Relaxed structures from a DFT study of the aqueous cleavage of the Zn-O bond of Zn(OH)(H2O)2-OZn(OH)(H2O)2 (a cluster model of an oxide of In, Ga, Zn or Sn, such as IGZO or ITO) by HBr; 3 further explicit waters, its parts already together

They can include metastable forms and fragments. Learned potentials proposed many of the starting structures.

The reactants' complex (1 Br, 17 H, 10 O and 2 Zn atoms, singlet), relaxed in B3LYP-D4 in a continuum of water:
30
pbc="F F F"
O -2.522 -1.831 0.806
Zn -1.738 -0.215 0.147
O -2.965 1.326 -0.41
O -0.835 -0.621 -1.666
O -0.341 0.748 1.158
Zn 1.267 1.112 0.094
O 0.728 1.497 -1.712
O 2.389 2.559 1.023
O 2.413 -0.576 0.306
Br 1.424 -1.148 3.363
O -1.429 3.012 -1.709
O 0.973 -2.501 -0.907
O -0.309 -3.215 1.32
H -3.049 -1.67 1.602
H -3.696 1.066 -0.993
H -2.429 2.016 -0.917
H -0.21 -1.379 -1.535
H -0.239 0.161 -1.875
H 1.447 1.644 -2.343
H 3.228 2.789 0.59
H 2.618 2.365 1.949
H 1.988 -1.318 -0.208
H 2.309 -0.847 1.252
H -0.058 0.232 1.938
H -1.248 3.817 -1.2
H -0.559 2.51 -1.739
H 1.329 -3.255 -1.401
H 0.513 -2.874 -0.098
H -1.176 -2.723 1.183
H 0.176 -2.68 1.984

The products' complex (1 Br, 17 H, 10 O and 2 Zn atoms, singlet), relaxed in B3LYP-D4 in a continuum of water:
30
pbc="F F F"
O -0.026 1.56 -1.031
Zn -0.01 -0.42 -1.629
O 1.608 -1.252 -0.691
O 0.338 -0.206 -3.519
O -1.576 -1.255 -0.847
Zn -0.079 -1.228 2.627
O -1.12 -2.427 1.358
O 1.618 -0.715 1.797
O -1.136 0.525 2.492
Br -0.059 -2.148 4.839
O -3.013 0.396 0.625
O 1.27 2.256 -3.335
O 1.045 1.813 1.412
H 0.47 2.044 -1.735
H 1.656 -1.055 0.321
H 2.449 -0.947 -1.067
H -0.686 -3.28 1.202
H 0.938 -0.889 -3.851
H -1.293 -2.006 0.43
H 2.392 -1.044 2.276
H -2.073 -1.791 -1.481
H -0.497 1.208 2.184
H -1.867 0.507 1.804
H 1.463 0.92 1.6
H -2.525 -0.196 -0.022
H -3.121 1.244 0.171
H 0.788 2.833 -3.946
H 0.963 1.32 -3.548
H 1.655 2.496 1.727
H 0.428 1.736 -0.164

An intermediate (1 Br, 17 H, 10 O and 2 Zn atoms, singlet), relaxed in B3LYP-D4 in a continuum of water:
30
pbc="F F F"
O -0.437 2.461 -1.55
Zn -0.285 0.426 -1.374
O 1.658 0.318 -0.723
O -0.715 -0.611 -2.923
O -1.315 0.004 0.267
Zn -0.289 -0.204 1.974
O -2.755 2.161 1.137
O 1.142 1.095 1.685
O 0.448 -2.129 1.78
Br -1.593 -0.126 3.993
O -0.197 3.284 0.922
O 1.872 -2.383 -0.458
O 0.254 -3.006 -2.476
H 0.224 2.858 -2.139
H 1.896 -0.639 -0.655
H 1.619 0.65 0.237
H -2.991 1.901 2.041
H -0.333 -0.229 -3.726
H -2.313 1.357 0.758
H 1.792 1.137 2.399
H -1.921 -0.737 0.119
H 1.022 -2.269 0.973
H 0.96 -2.447 2.54
H -0.494 -3.566 -2.221
H 0.352 2.525 1.275
H -1.121 3.032 1.147
H 1.29 -2.702 -1.21
H 2.67 -2.932 -0.471
H -0.145 -2.099 -2.685
H -0.294 2.873 -0.635

A reactant or product on its own (1 Br, 5 H, 3 O and 1 Zn atoms, singlet), relaxed in B3LYP-D4 in a continuum of water:
10
pbc="F F F"
O 1.188 -0.077 -1.713
Zn -0.163 0.316 -0.438
O 0.959 0.8 1.263
O -0.881 -1.438 0.475
Br -2.069 1.736 -0.68
H 0.856 0.051 -2.613
H 1.618 1.499 1.118
H 0.444 1.084 2.037
H -0.249 -2.177 0.457
H -1.703 -1.792 0.095
